Relaxed surfaces of YZr2N3 (Immm)

Miller indices refer to the conventional cell with roughly a = 3.3 Å, b = 4.7 Å, c = 9.9 Å. A slab's termination, or an adsorbate's site, needn't be the most stable one. Unless it was free, the lattice is the bulk crystal's, which may come from another functional.

A (010) slab (15 N, 5 Y and 10 Zr atoms), relaxed in r2SCAN:
30
Lattice="3.2952 0 0 0 9.926 0 0 0 24.6685" pbc="T T F"
Y 0 0 7.615
N 1.648 4.963 7.62
N 1.648 1.766 7.689
N 1.648 8.16 7.689
Zr 0 3.349 7.822
Zr 0 6.577 7.822
N 0 0 9.914
Zr 1.648 1.621 10.009
N 0 3.228 9.987
Y 1.648 4.963 10.031
N 0 6.698 9.987
Zr 1.648 8.305 10.009
Y 0 0 12.334
N 1.648 1.729 12.334
Zr 0 3.301 12.334
N 1.648 4.963 12.334
Zr 0 6.625 12.334
N 1.648 8.197 12.334
Y 1.648 4.963 14.638
Zr 1.648 1.621 14.659
N 0 3.228 14.682
N 0 6.698 14.682
Zr 1.648 8.305 14.659
N 0 0 14.754
Zr 0 3.349 16.847
Zr 0 6.577 16.847
N 1.648 1.766 16.979
N 1.648 4.963 17.048
N 1.648 8.16 16.979
Y 0 0 17.054

A (103) slab (15 N, 5 Y and 10 Zr atoms), relaxed in r2SCAN:
30
Lattice="4.6843 0 0 -2.3421 7.0045 0 0 0 24.7527" pbc="T T F"
Y 2.342 2.363 7.636
N 0 2.373 7.739
N 2.342 4.754 7.734
N 0 6.937 7.673
Zr 0 4.712 7.853
Zr 2.342 6.982 7.875
N 0 0.027 10.028
Zr 0 2.35 10.032
N 2.342 2.421 10.021
N 0 4.647 9.985
Y 2.342 0.058 10.083
Zr 2.342 4.685 10.054
Zr 0 0.037 12.341
N 0 2.322 12.321
N 2.342 0.089 12.432
Zr 2.342 2.374 12.412
Y 0 4.708 12.376
N 2.342 4.708 12.376
Zr 2.342 0.061 14.721
Y 0 2.353 14.67
N 2.342 2.384 14.725
Zr 2.342 4.731 14.699
N 2.342 6.995 14.731
N 0 4.768 14.768
Zr 2.342 2.434 16.878
Zr 0 4.703 16.9
N 2.342 0.038 17.013
N 2.342 4.662 17.019
Y 0 0.048 17.116
N 0 2.479 17.079
